Relaxed structures from a DFT study of these cases:
- the reaction Zn(NH3)* + NH3(g) → Zn(NH3)2* at a top Zn atom (originally bonded to 4 F and 1 O) on fluorinated wurtzite ZnO(10-10), with 11.9 F per nm²
- the reaction Zn(NH3)2* + 2 F* → Zn vacancy + ZnF2(NH3)2(g) at a top Zn atom (originally bonded to 4 F and 1 O) on fluorinated wurtzite ZnO(10-10), with 11.9 F per nm²
- the reaction Zn* + 2 F* + 2 NH3(g) → Zn vacancy + ZnF2(NH3)2(g) at a top Zn atom (originally bonded to 4 F and 1 O) on fluorinated wurtzite ZnO(10-10), with 11.9 F per nm²
- a top Zn atom (originally bonded to 4 F and 1 O) carrying 1 NH3 on fluorinated wurtzite ZnO(10-10), with 11.9 F per nm²
- a top Zn atom (originally bonded to 4 F and 1 O) carrying 2 NH3 on fluorinated wurtzite ZnO(10-10), with 11.9 F per nm²
- the reaction Zn* + 2 F* → Zn vacancy + ZnF2(g) at a top Zn atom (originally bonded to 4 F and 1 O) on fluorinated wurtzite ZnO(10-10), with 11.9 F per nm²

They can include metastable forms and reference structures, such as a clean host or a free molecule. Learned potentials proposed many of the starting structures, and made any amorphous part.

A slab (F32H6N2O48Zn64), relaxed in r2SCAN+rVV10 with the first 72 atoms held:
152
Lattice="12.232 0 0 -5.4269 10.9622 0 0 0 32.5" pbc="T T F"
F 7.604 2.604 6
F 3.189 5.344 6
F -1.225 8.085 6
F 6.592 10.825 6
F 5.708 0.108 6.566
F 1.293 2.848 6.566
F 9.11 5.589 6.566
F 4.696 8.329 6.566
Zn 0.763 1.065 7.164
Zn 8.58 3.806 7.164
Zn 4.166 6.546 7.164
Zn -0.249 9.287 7.164
Zn 6.806 1.475 7.353
Zn 2.391 4.216 7.353
Zn -2.023 6.957 7.353
Zn 5.794 9.697 7.353
O 2.419 0.333 7.753
O 10.237 3.073 7.753
O 5.822 5.814 7.753
O 1.407 8.554 7.753
F 8.484 0.379 7.923
F 4.069 3.119 7.923
F -0.345 5.86 7.923
F 7.472 8.6 7.923
O 11.643 0.29 8.563
Zn 10.093 1.431 8.645
O 7.228 3.031 8.563
Zn 5.678 4.171 8.645
O 2.813 5.771 8.563
Zn 1.264 6.912 8.645
O -1.601 8.512 8.563
Zn -3.151 9.652 8.645
Zn 3.641 1.34 8.679
Zn -0.774 4.081 8.679
Zn 7.043 6.822 8.679
Zn 2.629 9.562 8.679
F 5.519 0.695 8.988
F 1.105 3.436 8.988
F 8.922 6.176 8.988
F 4.507 8.917 8.988
Zn 12.2 0.006 10.413
Zn 7.785 2.747 10.413
Zn 3.371 5.487 10.413
Zn -1.044 8.228 10.413
O 9.46 1.704 10.505
O 5.045 4.444 10.505
O 0.63 7.185 10.505
O -3.784 9.925 10.505
O 3.331 1.725 10.573
O -1.083 4.466 10.573
O 6.734 7.206 10.573
O 2.319 9.947 10.573
Zn 6.114 0.017 10.766
Zn 1.699 2.757 10.766
Zn -2.716 5.498 10.766
Zn 5.102 8.238 10.766
Zn 9.171 0.023 11.44
Zn 10.832 2.724 11.447
Zn 4.756 2.763 11.44
Zn 0.342 5.504 11.44
Zn 6.417 5.465 11.447
Zn -4.073 8.244 11.44
Zn 2.002 8.205 11.447
Zn -2.412 10.946 11.447
O 0.27 1.677 11.48
O 6.446 1.766 11.519
O 8.087 4.417 11.48
O 2.031 4.507 11.519
O -2.384 7.247 11.519
O 3.673 7.158 11.48
O -0.742 9.898 11.48
O 5.433 9.988 11.519
O 2.477 0.294 13.321
O 8.647 0.368 13.313
Zn 0.788 1.333 13.346
O 10.347 3.021 13.316
O 4.269 3.151 13.315
Zn 8.685 4.054 13.334
O 5.871 5.805 13.318
O 7.638 8.638 13.302
Zn -0.193 9.55 13.337
Zn 6.994 1.434 13.375
Zn 2.572 4.163 13.378
O -0.185 5.83 13.364
Zn 4.18 6.82 13.351
Zn -1.832 6.885 13.37
O 1.453 8.462 13.355
Zn 5.952 9.645 13.379
Zn 3.883 1.404 14.033
Zn 7.307 6.878 13.996
Zn 2.88 9.579 14.017
O 5.546 0.36 14.185
O 1.2 3.035 14.191
Zn -0.462 4.092 14.227
O 8.93 5.84 14.182
O 4.532 8.566 14.245
O 11.664 0.337 14.337
O 7.316 3.087 14.345
O -1.593 8.585 14.301
Zn 9.988 1.39 14.401
Zn 5.638 4.124 14.383
O 2.854 5.827 14.366
Zn -3.274 9.627 14.401
Zn 1.13 6.78 14.52
F -1.702 4.087 15.802
F 6.771 7.546 15.819
F 2.166 10.067 15.846
F 3.346 1.827 15.876
F 0.709 4.881 16.045
Zn 5.755 0.092 16.082
Zn 9.097 5.435 16.061
Zn 4.918 8.198 16.127
Zn -1.002 8.408 16.136
Zn 0.11 0.189 16.175
O 9.374 1.585 16.238
Zn 7.888 2.815 16.229
Zn 1.482 2.934 16.156
O 5.162 4.494 16.214
Zn 3.543 5.55 16.178
O -3.793 9.953 16.276
O 0.644 7.423 16.361
F -2.59 7.231 16.733
F 6.219 1.817 16.896
O 0.238 1.84 17.012
F 5.374 9.954 16.953
O 3.609 7.247 17.062
Zn 2.093 8.421 17.108
O -0.751 9.983 17.125
O 8.061 4.426 17.202
F 2.746 4.003 17.27
Zn 8.02 8.371 17.402
Zn 10.814 2.691 17.461
Zn 4.507 2.937 17.463
Zn 9.235 0.227 17.589
Zn -2.437 10.772 17.592
Zn 6.393 5.196 17.658
Zn 0.226 5.942 17.734
F -0.877 4.376 18.295
F 6.951 7.011 18.258
F 2.718 9.813 18.32
F 3.567 1.471 18.381
H 2.683 6.288 18.704
F 9.98 1.499 18.815
F 5.273 4.131 18.837
F -3.154 9.3 18.758
H -1.45 7.935 18.861
N 1.844 5.801 19.032
H -1.905 6.375 19.043
N -1.096 6.993 19.034
H 2.101 4.818 19.073
H 1.668 6.111 19.981
H -0.744 6.994 19.986

A slab (F32H6N2O48Zn64), relaxed in r2SCAN+rVV10 with the first 72 atoms held:
152
Lattice="12.232 0 0 -5.4269 10.9622 0 0 0 32.5" pbc="T T F"
F 7.604 2.604 6
F 3.189 5.344 6
F -1.225 8.085 6
F 6.592 10.825 6
F 5.708 0.108 6.566
F 1.293 2.848 6.566
F 9.11 5.589 6.566
F 4.696 8.329 6.566
Zn 0.763 1.065 7.164
Zn 8.58 3.806 7.164
Zn 4.166 6.546 7.164
Zn -0.249 9.287 7.164
Zn 6.806 1.475 7.353
Zn 2.391 4.216 7.353
Zn -2.023 6.957 7.353
Zn 5.794 9.697 7.353
O 2.419 0.333 7.753
O 10.237 3.073 7.753
O 5.822 5.814 7.753
O 1.407 8.554 7.753
F 8.484 0.379 7.923
F 4.069 3.119 7.923
F -0.345 5.86 7.923
F 7.472 8.6 7.923
O 11.643 0.29 8.563
Zn 10.093 1.431 8.645
O 7.228 3.031 8.563
Zn 5.678 4.171 8.645
O 2.813 5.771 8.563
Zn 1.264 6.912 8.645
O -1.601 8.512 8.563
Zn -3.151 9.652 8.645
Zn 3.641 1.34 8.679
Zn -0.774 4.081 8.679
Zn 7.043 6.822 8.679
Zn 2.629 9.562 8.679
F 5.519 0.695 8.988
F 1.105 3.436 8.988
F 8.922 6.176 8.988
F 4.507 8.917 8.988
Zn 12.2 0.006 10.413
Zn 7.785 2.747 10.413
Zn 3.371 5.487 10.413
Zn -1.044 8.228 10.413
O 9.46 1.704 10.505
O 5.045 4.444 10.505
O 0.63 7.185 10.505
O -3.784 9.925 10.505
O 3.331 1.725 10.573
O -1.083 4.466 10.573
O 6.734 7.206 10.573
O 2.319 9.947 10.573
Zn 6.114 0.017 10.766
Zn 1.699 2.757 10.766
Zn -2.716 5.498 10.766
Zn 5.102 8.238 10.766
Zn 9.171 0.023 11.44
Zn 10.832 2.724 11.447
Zn 4.756 2.763 11.44
Zn 0.342 5.504 11.44
Zn 6.417 5.465 11.447
Zn -4.073 8.244 11.44
Zn 2.002 8.205 11.447
Zn -2.412 10.946 11.447
O 0.27 1.677 11.48
O 6.446 1.766 11.519
O 8.087 4.417 11.48
O 2.031 4.507 11.519
O -2.384 7.247 11.519
O 3.673 7.158 11.48
O -0.742 9.898 11.48
O 5.433 9.988 11.519
O 2.47 0.287 13.329
O 8.65 0.361 13.305
Zn 0.799 1.333 13.343
O 10.303 3.026 13.336
O 4.236 3.13 13.303
O 5.906 5.816 13.337
O -0.157 5.89 13.315
Zn 4.206 6.82 13.35
O 7.666 8.586 13.327
Zn -0.216 9.532 13.339
Zn 6.981 1.386 13.36
Zn 8.626 4.081 13.358
Zn 2.581 4.18 13.371
Zn -1.858 6.881 13.389
O 1.45 8.48 13.36
Zn 6.006 9.637 13.374
Zn 3.918 1.37 14.021
Zn -0.507 4.13 14.033
Zn 2.876 9.578 14.045
Zn 7.397 6.809 14.1
O 5.549 0.323 14.202
O 1.147 3.095 14.183
O 4.543 8.588 14.181
O 7.244 3.061 14.263
O 2.825 5.846 14.34
O 9.021 5.772 14.282
O -1.576 8.565 14.342
O 11.676 0.354 14.352
Zn 9.976 1.362 14.387
Zn 5.601 4.127 14.368
Zn -3.258 9.605 14.432
Zn 1.128 6.835 14.508
F 3.25 1.827 15.823
F -0.933 4.734 15.845
F 6.747 7.602 15.822
F 2.261 10.14 15.861
Zn 1.437 2.775 16.06
Zn 4.876 8.266 16.061
Zn 0.409 10.948 16.099
Zn 0.071 0.201 16.225
O 9.311 1.656 16.205
Zn 7.761 2.826 16.151
O 5.022 4.422 16.178
Zn 3.502 5.607 16.172
Zn -0.914 8.278 16.167
Zn 9.44 5.299 16.259
O -3.832 9.978 16.289
O 0.64 7.144 16.421
F -2.6 7.242 16.744
F 6.16 1.778 16.858
O 7.867 4.539 16.86
F 5.291 10.03 16.878
F 2.42 4.147 17.025
O 3.7 7.255 17.041
O 0.143 1.898 17.068
O -0.755 9.913 17.082
Zn 4.42 2.94 17.393
Zn 8.001 8.337 17.38
Zn 9.03 0.151 17.455
Zn 10.623 2.537 17.499
Zn 6.285 5.247 17.583
Zn 2.088 8.086 17.606
Zn -2.414 10.7 17.579
Zn 0.055 6.046 18.017
F -1.887 4.318 18.092
F 3.438 1.504 18.287
F 6.943 6.985 18.264
F 2.542 9.833 18.339
H 0.7 3.516 18.53
F 9.897 1.252 18.787
F 5.233 4.094 18.758
F -3.171 9.266 18.751
N 0.698 4.406 19.026
H -1.815 7.766 18.974
F 1.352 7.154 19.101
N -1.418 6.853 19.201
H 1.648 4.58 19.339
H -2.192 6.199 19.28
H 0.113 4.28 19.845
H -0.988 6.957 20.115

A slab (F32H6N2O48Zn64), relaxed in r2SCAN+rVV10 with the first 72 atoms held:
152
Lattice="12.232 0 0 -5.4269 10.9622 0 0 0 32.5" pbc="T T F"
F 7.604 2.604 6
F 3.189 5.344 6
F -1.225 8.085 6
F 6.592 10.825 6
F 5.708 0.108 6.566
F 1.293 2.848 6.566
F 9.11 5.589 6.566
F 4.696 8.329 6.566
Zn 0.763 1.065 7.164
Zn 8.58 3.806 7.164
Zn 4.166 6.546 7.164
Zn -0.249 9.287 7.164
Zn 6.806 1.475 7.353
Zn 2.391 4.216 7.353
Zn -2.023 6.957 7.353
Zn 5.794 9.697 7.353
O 2.419 0.333 7.753
O 10.237 3.073 7.753
O 5.822 5.814 7.753
O 1.407 8.554 7.753
F 8.484 0.379 7.923
F 4.069 3.119 7.923
F -0.345 5.86 7.923
F 7.472 8.6 7.923
O 11.643 0.29 8.563
Zn 10.093 1.431 8.645
O 7.228 3.031 8.563
Zn 5.678 4.171 8.645
O 2.813 5.771 8.563
Zn 1.264 6.912 8.645
O -1.601 8.512 8.563
Zn -3.151 9.652 8.645
Zn 3.641 1.34 8.679
Zn -0.774 4.081 8.679
Zn 7.043 6.822 8.679
Zn 2.629 9.562 8.679
F 5.519 0.695 8.988
F 1.105 3.436 8.988
F 8.922 6.176 8.988
F 4.507 8.917 8.988
Zn 12.2 0.006 10.413
Zn 7.785 2.747 10.413
Zn 3.371 5.487 10.413
Zn -1.044 8.228 10.413
O 9.46 1.704 10.505
O 5.045 4.444 10.505
O 0.63 7.185 10.505
O -3.784 9.925 10.505
O 3.331 1.725 10.573
O -1.083 4.466 10.573
O 6.734 7.206 10.573
O 2.319 9.947 10.573
Zn 6.114 0.017 10.766
Zn 1.699 2.757 10.766
Zn -2.716 5.498 10.766
Zn 5.102 8.238 10.766
Zn 9.171 0.023 11.44
Zn 10.832 2.724 11.447
Zn 4.756 2.763 11.44
Zn 0.342 5.504 11.44
Zn 6.417 5.465 11.447
Zn -4.073 8.244 11.44
Zn 2.002 8.205 11.447
Zn -2.412 10.946 11.447
O 0.27 1.677 11.48
O 6.446 1.766 11.519
O 8.087 4.417 11.48
O 2.031 4.507 11.519
O -2.384 7.247 11.519
O 3.673 7.158 11.48
O -0.742 9.898 11.48
O 5.433 9.988 11.519
O 2.486 0.298 13.328
O 8.642 0.343 13.327
Zn 0.811 1.336 13.342
O 10.281 3.002 13.296
O 4.26 3.146 13.306
O 5.885 5.823 13.328
O -0.176 5.854 13.34
O 7.66 8.619 13.316
Zn -0.203 9.529 13.341
Zn 6.999 1.415 13.366
Zn 8.639 4.087 13.353
Zn 2.598 4.191 13.372
Zn 4.184 6.835 13.361
Zn -1.854 6.887 13.387
O 1.441 8.443 13.35
Zn 5.983 9.647 13.376
Zn 3.94 1.375 14
Zn -0.49 4.071 13.995
Zn 7.339 6.861 14.068
Zn 2.848 9.562 14.063
O 5.572 0.331 14.19
O 1.182 3.092 14.193
O 4.536 8.596 14.208
O 11.679 0.36 14.332
O 7.272 3.081 14.311
O 8.962 5.816 14.256
O -1.573 8.567 14.337
Zn 9.981 1.365 14.395
Zn 5.614 4.14 14.376
O 2.83 5.842 14.369
Zn -3.246 9.613 14.423
Zn 1.115 6.815 14.542
F -1.312 4.279 15.745
F 3.345 1.872 15.814
F 6.725 7.596 15.833
F 2.072 9.856 15.879
Zn 5.81 0.017 16.098
Zn 1.513 2.766 16.078
Zn 4.861 8.307 16.106
Zn 0.086 0.217 16.196
O 9.399 1.675 16.226
Zn 7.835 2.817 16.183
O 5.109 4.487 16.204
Zn 9.331 5.394 16.173
Zn 3.557 5.648 16.196
Zn -0.916 8.298 16.179
O -3.823 9.982 16.266
O 0.558 7.087 16.424
F 6.191 1.797 16.849
F -2.612 7.259 16.77
F 5.373 10.032 16.946
O 0.203 1.89 17.033
F 2.514 4.133 17.047
O 3.626 7.313 17.041
O 8.048 4.436 17.101
O -0.797 9.947 17.065
Zn 10.787 2.793 17.431
Zn 4.472 2.964 17.397
Zn 7.987 8.38 17.379
Zn 2.046 8.284 17.485
Zn 9.259 0.337 17.619
Zn 6.398 5.202 17.623
Zn -2.44 10.744 17.582
F -1.34 4.58 18.166
Zn -0.017 6.258 18.232
F 3.462 1.536 18.281
F 6.998 6.975 18.264
F 2.752 9.982 18.322
H 1.789 4.446 18.747
F 10.042 1.603 18.823
F 5.269 4.101 18.781
F -3.259 9.365 18.769
F 1.1 7.779 19.041
H -1.903 7.962 19.129
N 1.17 5.003 19.331
H -2.327 6.398 19.392
N -1.54 7.04 19.374
H 0.612 4.361 19.883
H 1.747 5.56 19.952
H -1.186 7.127 20.321

A slab (F32H6N2O48Zn64), relaxed in r2SCAN+rVV10 with the first 72 atoms held:
152
Lattice="12.232 0 0 -5.4269 10.9622 0 0 0 32.5" pbc="T T F"
F 7.604 2.604 6
F 3.189 5.344 6
F -1.225 8.085 6
F 6.592 10.825 6
F 5.708 0.108 6.566
F 1.293 2.848 6.566
F 9.11 5.589 6.566
F 4.696 8.329 6.566
Zn 0.763 1.065 7.164
Zn 8.58 3.806 7.164
Zn 4.166 6.546 7.164
Zn -0.249 9.287 7.164
Zn 6.806 1.475 7.353
Zn 2.391 4.216 7.353
Zn -2.023 6.957 7.353
Zn 5.794 9.697 7.353
O 2.419 0.333 7.753
O 10.237 3.073 7.753
O 5.822 5.814 7.753
O 1.407 8.554 7.753
F 8.484 0.379 7.923
F 4.069 3.119 7.923
F -0.345 5.86 7.923
F 7.472 8.6 7.923
O 11.643 0.29 8.563
Zn 10.093 1.431 8.645
O 7.228 3.031 8.563
Zn 5.678 4.171 8.645
O 2.813 5.771 8.563
Zn 1.264 6.912 8.645
O -1.601 8.512 8.563
Zn -3.151 9.652 8.645
Zn 3.641 1.34 8.679
Zn -0.774 4.081 8.679
Zn 7.043 6.822 8.679
Zn 2.629 9.562 8.679
F 5.519 0.695 8.988
F 1.105 3.436 8.988
F 8.922 6.176 8.988
F 4.507 8.917 8.988
Zn 12.2 0.006 10.413
Zn 7.785 2.747 10.413
Zn 3.371 5.487 10.413
Zn -1.044 8.228 10.413
O 9.46 1.704 10.505
O 5.045 4.444 10.505
O 0.63 7.185 10.505
O -3.784 9.925 10.505
O 3.331 1.725 10.573
O -1.083 4.466 10.573
O 6.734 7.206 10.573
O 2.319 9.947 10.573
Zn 6.114 0.017 10.766
Zn 1.699 2.757 10.766
Zn -2.716 5.498 10.766
Zn 5.102 8.238 10.766
Zn 9.171 0.023 11.44
Zn 10.832 2.724 11.447
Zn 4.756 2.763 11.44
Zn 0.342 5.504 11.44
Zn 6.417 5.465 11.447
Zn -4.073 8.244 11.44
Zn 2.002 8.205 11.447
Zn -2.412 10.946 11.447
O 0.27 1.677 11.48
O 6.446 1.766 11.519
O 8.087 4.417 11.48
O 2.031 4.507 11.519
O -2.384 7.247 11.519
O 3.673 7.158 11.48
O -0.742 9.898 11.48
O 5.433 9.988 11.519
O 2.465 0.298 13.335
O 8.66 0.377 13.302
O 10.3 3.028 13.32
O 4.242 3.123 13.306
Zn 8.628 4.071 13.347
O 5.898 5.798 13.335
O -0.174 5.856 13.327
Zn 4.207 6.816 13.347
O 1.469 8.533 13.305
O 7.642 8.609 13.323
Zn 0.793 1.346 13.354
Zn 6.987 1.4 13.371
Zn 2.571 4.152 13.374
Zn -1.845 6.899 13.385
Zn -0.224 9.537 13.352
Zn 5.967 9.641 13.385
Zn 3.918 1.365 14.034
Zn -0.513 4.114 14.084
Zn 7.34 6.852 14.073
Zn 2.879 9.599 14.065
O 5.553 0.333 14.204
O 1.148 3.093 14.242
O 8.973 5.809 14.247
O 4.529 8.568 14.233
O 11.671 0.351 14.347
O 7.264 3.074 14.315
O 2.865 5.808 14.342
O -1.596 8.569 14.343
Zn 9.978 1.378 14.397
Zn 5.593 4.115 14.376
Zn 1.186 6.859 14.396
Zn -3.259 9.609 14.427
F 3.299 1.893 15.841
F 2.296 10.294 15.84
F -1.24 4.347 15.892
F 6.719 7.505 15.872
Zn 1.438 2.749 16.131
Zn 9.311 5.367 16.136
Zn 4.811 8.189 16.118
Zn 0.408 10.939 16.106
Zn 0.051 0.132 16.213
O 9.371 1.642 16.23
Zn 7.818 2.8 16.189
O 5.064 4.417 16.21
Zn 3.49 5.564 16.191
O 0.752 7.346 16.166
Zn -0.872 8.279 16.185
O -3.84 9.914 16.293
F 6.187 1.775 16.881
F -2.505 7.175 16.874
F 5.286 9.962 16.883
O 0.199 1.784 17.107
F 2.382 4.148 17.133
O 8.034 4.433 17.096
O -0.804 9.948 17.067
O 3.703 7.158 17.164
Zn 4.458 2.903 17.407
Zn 8.039 8.294 17.382
Zn 9.03 0.099 17.459
Zn 10.699 2.51 17.497
Zn 1.974 7.936 17.533
Zn 6.354 5.173 17.596
Zn -2.455 10.692 17.6
F 3.417 1.5 18.311
F 7.088 6.889 18.311
F 2.57 9.679 18.269
F -1.406 4.194 18.46
F 9.869 1.234 18.782
F 5.264 4.049 18.788
F -3.197 9.255 18.793
H 1.699 4.25 18.887
F 0.889 7.135 18.974
Zn -0.327 5.663 19.183
H -2.791 6.151 19.382
H -2.046 7.606 19.41
N 1.133 4.378 19.732
N -1.987 6.648 19.765
H 0.8 3.456 19.995
H 1.764 4.711 20.454
H -2.134 6.71 20.767

A slab (F32H6N2O48Zn64), relaxed in r2SCAN+rVV10 with the first 72 atoms held:
152
Lattice="12.232 0 0 -5.4269 10.9622 0 0 0 32.5" pbc="T T F"
F 7.604 2.604 6
F 3.189 5.344 6
F -1.225 8.085 6
F 6.592 10.825 6
F 5.708 0.108 6.566
F 1.293 2.848 6.566
F 9.11 5.589 6.566
F 4.696 8.329 6.566
Zn 0.763 1.065 7.164
Zn 8.58 3.806 7.164
Zn 4.166 6.546 7.164
Zn -0.249 9.287 7.164
Zn 6.806 1.475 7.353
Zn 2.391 4.216 7.353
Zn -2.023 6.957 7.353
Zn 5.794 9.697 7.353
O 2.419 0.333 7.753
O 10.237 3.073 7.753
O 5.822 5.814 7.753
O 1.407 8.554 7.753
F 8.484 0.379 7.923
F 4.069 3.119 7.923
F -0.345 5.86 7.923
F 7.472 8.6 7.923
O 11.643 0.29 8.563
Zn 10.093 1.431 8.645
O 7.228 3.031 8.563
Zn 5.678 4.171 8.645
O 2.813 5.771 8.563
Zn 1.264 6.912 8.645
O -1.601 8.512 8.563
Zn -3.151 9.652 8.645
Zn 3.641 1.34 8.679
Zn -0.774 4.081 8.679
Zn 7.043 6.822 8.679
Zn 2.629 9.562 8.679
F 5.519 0.695 8.988
F 1.105 3.436 8.988
F 8.922 6.176 8.988
F 4.507 8.917 8.988
Zn 12.2 0.006 10.413
Zn 7.785 2.747 10.413
Zn 3.371 5.487 10.413
Zn -1.044 8.228 10.413
O 9.46 1.704 10.505
O 5.045 4.444 10.505
O 0.63 7.185 10.505
O -3.784 9.925 10.505
O 3.331 1.725 10.573
O -1.083 4.466 10.573
O 6.734 7.206 10.573
O 2.319 9.947 10.573
Zn 6.114 0.017 10.766
Zn 1.699 2.757 10.766
Zn -2.716 5.498 10.766
Zn 5.102 8.238 10.766
Zn 9.171 0.023 11.44
Zn 10.832 2.724 11.447
Zn 4.756 2.763 11.44
Zn 0.342 5.504 11.44
Zn 6.417 5.465 11.447
Zn -4.073 8.244 11.44
Zn 2.002 8.205 11.447
Zn -2.412 10.946 11.447
O 0.27 1.677 11.48
O 6.446 1.766 11.519
O 8.087 4.417 11.48
O 2.031 4.507 11.519
O -2.384 7.247 11.519
O 3.673 7.158 11.48
O -0.742 9.898 11.48
O 5.433 9.988 11.519
O 2.497 0.3 13.345
O 8.619 0.33 13.341
Zn 0.819 1.334 13.344
O 10.278 3.047 13.268
O 4.252 3.097 13.314
O -0.208 5.83 13.325
O 5.916 5.821 13.337
Zn 4.246 6.856 13.343
O 1.494 8.606 13.29
O 7.63 8.598 13.33
Zn 6.976 1.405 13.379
Zn 2.589 4.117 13.374
Zn 8.616 4.091 13.356
Zn -1.88 6.899 13.386
Zn -0.238 9.552 13.368
Zn 5.941 9.627 13.391
Zn 3.956 1.342 14.092
Zn -0.528 4.079 14.082
Zn 1.261 6.835 14.069
Zn 7.389 6.835 14.123
O 1.146 3.089 14.234
O 4.469 8.605 14.23
O 5.593 0.306 14.278
O 11.652 0.368 14.307
Zn 9.969 1.408 14.309
O 7.238 3.094 14.297
O 2.879 5.812 14.318
O 9.009 5.783 14.279
O -1.599 8.561 14.338
Zn 2.789 9.658 14.339
Zn 5.582 4.141 14.366
Zn -3.277 9.605 14.433
F 3.288 1.972 15.847
F -1.353 4.017 15.844
F 6.602 7.5 15.836
F 0.821 7.674 15.777
O 9.366 1.737 16.119
Zn 1.401 2.766 16.141
Zn 4.769 8.204 16.096
Zn 0.014 0.23 16.169
Zn 7.829 2.915 16.167
O 5.05 4.458 16.205
Zn 9.472 5.441 16.225
Zn 3.481 5.59 16.192
Zn -1.136 8.208 16.246
Zn 0.528 10.837 16.177
O -3.881 10.035 16.26
O 2.33 9.963 16.337
F -3.031 7.435 16.59
F 6.23 1.769 16.852
F -0.948 6.276 16.859
F 5.349 9.932 16.911
F 2.257 4.27 17.048
O -0.827 9.884 17.038
O 8.041 4.552 17.059
O 3.586 7.225 17.135
Zn 9.028 0.146 17.166
O 0.182 1.812 17.154
Zn 1.99 8.235 17.301
Zn 4.546 2.895 17.388
Zn 7.76 8.492 17.4
Zn 10.665 2.539 17.495
Zn 6.361 5.259 17.571
Zn -2.459 10.714 17.552
F 3.527 1.485 18.283
F 6.821 7.051 18.314
F 9.728 1.084 18.641
F -1.487 4.133 18.568
F 0.761 7.612 18.596
H 1.626 4.615 18.712
F 5.317 4.074 18.758
Zn -0.494 5.935 18.756
F -3.33 9.363 18.773
H -2.919 6.244 19.322
H -2.309 7.765 19.306
N 1.067 4.933 19.51
N -2.114 6.802 19.602
H 0.781 4.103 20.019
H 1.676 5.491 20.097
H -2.115 6.813 20.616

A slab (F32H6N2O48Zn64), relaxed in r2SCAN+rVV10 with the first 72 atoms held:
152
Lattice="12.232 0 0 -5.4269 10.9622 0 0 0 32.5" pbc="T T F"
F 7.604 2.604 6
F 3.189 5.344 6
F -1.225 8.085 6
F 6.592 10.825 6
F 5.708 0.108 6.566
F 1.293 2.848 6.566
F 9.11 5.589 6.566
F 4.696 8.329 6.566
Zn 0.763 1.065 7.164
Zn 8.58 3.806 7.164
Zn 4.166 6.546 7.164
Zn -0.249 9.287 7.164
Zn 6.806 1.475 7.353
Zn 2.391 4.216 7.353
Zn -2.023 6.957 7.353
Zn 5.794 9.697 7.353
O 2.419 0.333 7.753
O 10.237 3.073 7.753
O 5.822 5.814 7.753
O 1.407 8.554 7.753
F 8.484 0.379 7.923
F 4.069 3.119 7.923
F -0.345 5.86 7.923
F 7.472 8.6 7.923
O 11.643 0.29 8.563
Zn 10.093 1.431 8.645
O 7.228 3.031 8.563
Zn 5.678 4.171 8.645
O 2.813 5.771 8.563
Zn 1.264 6.912 8.645
O -1.601 8.512 8.563
Zn -3.151 9.652 8.645
Zn 3.641 1.34 8.679
Zn -0.774 4.081 8.679
Zn 7.043 6.822 8.679
Zn 2.629 9.562 8.679
F 5.519 0.695 8.988
F 1.105 3.436 8.988
F 8.922 6.176 8.988
F 4.507 8.917 8.988
Zn 12.2 0.006 10.413
Zn 7.785 2.747 10.413
Zn 3.371 5.487 10.413
Zn -1.044 8.228 10.413
O 9.46 1.704 10.505
O 5.045 4.444 10.505
O 0.63 7.185 10.505
O -3.784 9.925 10.505
O 3.331 1.725 10.573
O -1.083 4.466 10.573
O 6.734 7.206 10.573
O 2.319 9.947 10.573
Zn 6.114 0.017 10.766
Zn 1.699 2.757 10.766
Zn -2.716 5.498 10.766
Zn 5.102 8.238 10.766
Zn 9.171 0.023 11.44
Zn 10.832 2.724 11.447
Zn 4.756 2.763 11.44
Zn 0.342 5.504 11.44
Zn 6.417 5.465 11.447
Zn -4.073 8.244 11.44
Zn 2.002 8.205 11.447
Zn -2.412 10.946 11.447
O 0.27 1.677 11.48
O 6.446 1.766 11.519
O 8.087 4.417 11.48
O 2.031 4.507 11.519
O -2.384 7.247 11.519
O 3.673 7.158 11.48
O -0.742 9.898 11.48
O 5.433 9.988 11.519
O 2.495 0.294 13.345
O 8.619 0.34 13.331
Zn 0.821 1.335 13.345
O 4.244 3.1 13.312
O 10.29 3.052 13.278
O -0.199 5.829 13.334
O 5.917 5.82 13.334
Zn 4.244 6.851 13.341
O 1.49 8.594 13.304
O 7.645 8.598 13.328
Zn 6.969 1.402 13.379
Zn 2.579 4.119 13.375
Zn 8.615 4.078 13.35
Zn -1.871 6.899 13.382
Zn -0.234 9.555 13.364
Zn 5.955 9.623 13.386
Zn 3.949 1.345 14.086
Zn -0.533 4.085 14.111
Zn 1.255 6.84 14.112
Zn 7.401 6.828 14.108
O 1.142 3.088 14.242
O 4.476 8.606 14.209
O 5.583 0.308 14.275
O 11.654 0.366 14.304
Zn 9.974 1.403 14.301
O 7.23 3.092 14.287
O 2.877 5.81 14.316
O 9.018 5.77 14.259
O -1.577 8.555 14.344
Zn 2.801 9.66 14.314
Zn 5.576 4.142 14.364
Zn -3.265 9.597 14.442
F 3.283 1.95 15.85
F 6.607 7.517 15.799
F -1.306 4.105 15.914
F 0.809 7.563 15.887
O 9.368 1.765 16.104
Zn 1.407 2.761 16.148
Zn 4.783 8.2 16.075
Zn 0.012 0.23 16.167
Zn 7.807 2.915 16.157
O 5.049 4.443 16.204
Zn 9.436 5.463 16.217
Zn 3.487 5.583 16.186
Zn 0.51 10.836 16.174
Zn -1.133 8.197 16.256
O -3.881 10.043 16.266
O 2.327 9.992 16.277
F -3.065 7.461 16.438
F 6.221 1.764 16.847
F 5.33 9.945 16.882
O 8.024 4.552 17.042
Zn 9.017 0.159 17.135
O 0.165 1.821 17.146
F 2.29 4.24 17.061
F -1.052 6.336 17.103
O 3.595 7.225 17.103
O -0.821 9.868 17.055
Zn 2.055 8.313 17.311
Zn 4.53 2.889 17.392
Zn 7.764 8.47 17.382
Zn 10.65 2.519 17.494
Zn 6.35 5.251 17.587
Zn -2.46 10.7 17.551
F 3.524 1.464 18.286
F 6.766 7.067 18.27
F 9.706 1.071 18.624
H 1.611 4.809 18.64
F -1.621 4.029 18.72
F 5.303 4.064 18.761
F -3.311 9.298 18.755
Zn -0.752 5.714 18.933
F 1.104 8.038 18.875
N 1.145 5.315 19.399
H -2.208 7.859 19.425
H 1.592 6.231 19.474
H -0.596 7.987 19.686
N -1.406 7.374 19.839
H 1.304 4.792 20.252
H -1.582 7.325 20.836
